Relaxed crystal structures

Ru3Pd (Pm-3m), relaxed in r2SCAN:
{"group": "Pm-3m", "cell": {"a": 3.808}, "sites": [["Ru", "3c", 0, 0.5, 0.5], ["Pd", "1a", 0, 0, 0]]}

Ru3Pd (P63/mmc), relaxed in r2SCAN:
{"group": "P6_3/mmc", "cell": {"a": 5.436, "c": 4.31}, "sites": [["Ru", "6h", 0.8333, 0.6666, 0.25], ["Pd", "2c", "1/3", "2/3", 0.25]]}

Ru3Pd (Cmcm), relaxed in r2SCAN:
{"group": "Cmcm", "cell": {"a": 5.444, "b": 9.419, "c": 4.305}, "sites": [["Pd", "4c", 0, 0.0834, 0.25], ["Ru", "4c", 0, 0.5821, 0.25], ["Ru", "8g", 0.2486, 0.3318, 0.25]]}

Ru3Pd (P-6m2), relaxed in r2SCAN:
{"group": "P-6m2", "cell": {"a": 2.715, "c": 8.684}, "sites": [["Pd", "1a", 0, 0, 0], ["Ru", "2h", "1/3", "2/3", 0.2627], ["Ru", "1b", 0, 0, 0.5]]}

Ru3Pd (P-3m1), relaxed in r2SCAN:
{"group": "P-3m1", "cell": {"a": 2.714, "c": 173.615}, "sites": [["Pd", "2d", "1/3", "2/3", 0.0066], ["Pd", "2c", 0, 0, 0.0199], ["Pd", "2d", "2/3", "1/3", 0.0331], ["Pd", "2d", "1/3", "2/3", 0.0464], ["Pd", "2c", 0, 0, 0.0596], ["Pd", "2d", "2/3", "1/3", 0.0729], ["Pd", "2d", "1/3", "2/3", 0.0861], ["Pd", "2c", 0, 0, 0.0994], ["Pd", "2d", "2/3", "1/3", 0.1127], ["Pd", "2d", "1/3", "2/3", 0.126], ["Ru", "2d", "2/3", "1/3", 0.1389], ["Ru", "2d", "1/3", "2/3", 0.1508], ["Ru", "2d", "2/3", "1/3", 0.1631], ["Ru", "2d", "1/3", "2/3", 0.1754], ["Ru", "2d", "2/3", "1/3", 0.1876], ["Ru", "2d", "1/3", "2/3", 0.1999], ["Ru", "2d", "2/3", "1/3", 0.2121], ["Ru", "2d", "1/3", "2/3", 0.2244], ["Ru", "2d", "2/3", "1/3", 0.2366], ["Ru", "2d", "1/3", "2/3", 0.2489], ["Ru", "2d", "2/3", "1/3", 0.2611], ["Ru", "2d", "1/3", "2/3", 0.2734], ["Ru", "2d", "2/3", "1/3", 0.2856], ["Ru", "2d", "1/3", "2/3", 0.2979], ["Ru", "2d", "2/3", "1/3", 0.3101], ["Ru", "2d", "1/3", "2/3", 0.3224], ["Ru", "2d", "2/3", "1/3", 0.3346], ["Ru", "2d", "1/3", "2/3", 0.3469], ["Ru", "2d", "2/3", "1/3", 0.3591], ["Ru", "2d", "1/3", "2/3", 0.3714], ["Ru", "2d", "2/3", "1/3", 0.3836], ["Ru", "2d", "1/3", "2/3", 0.3959], ["Ru", "2d", "2/3", "1/3", 0.4081], ["Ru", "2d", "1/3", "2/3", 0.4204], ["Ru", "2d", "2/3", "1/3", 0.4326], ["Ru", "2d", "1/3", "2/3", 0.4449], ["Ru", "2d", "2/3", "1/3", 0.4571], ["Ru", "2d", "1/3", "2/3", 0.4694], ["Ru", "2d", "2/3", "1/3", 0.4816], ["Ru", "2d", "1/3", "2/3", 0.4939]]}

Ru3Pd (Pmmn), relaxed in r2SCAN:
{"group": "Pmmn", "origin": 2, "cell": {"a": 4.281, "b": 2.717, "c": 9.514}, "sites": [["Pd", "2a", 0.25, 0.25, 0.0468], ["Ru", "2b", 0.25, 0.75, 0.2983], ["Ru", "2a", 0.25, 0.25, 0.5412], ["Ru", "2b", 0.25, 0.75, 0.7818]]}

Ru3Pd (R-3m), relaxed in r2SCAN:
{"group": "R-3m", "cell": {"a": 2.713, "c": 208.381}, "sites": [["Ru", "6c", 0, 0, 0.0495], ["Ru", "6c", 0, 0, 0.0696], ["Ru", "6c", 0, 0, 0.0901], ["Ru", "6c", 0, 0, 0.1105], ["Ru", "6c", 0, 0, 0.1309], ["Ru", "6c", 0, 0, 0.1514], ["Ru", "6c", 0, 0, 0.1718], ["Ru", "6c", 0, 0, 0.1922], ["Ru", "6c", 0, 0, 0.2126], ["Ru", "6c", 0, 0, 0.233], ["Ru", "6c", 0, 0, 0.2534], ["Ru", "6c", 0, 0, 0.2739], ["Pd", "6c", 0, 0, 0.0166], ["Pd", "6c", 0, 0, 0.2945], ["Pd", "6c", 0, 0, 0.3388], ["Pd", "6c", 0, 0, 0.361]]}
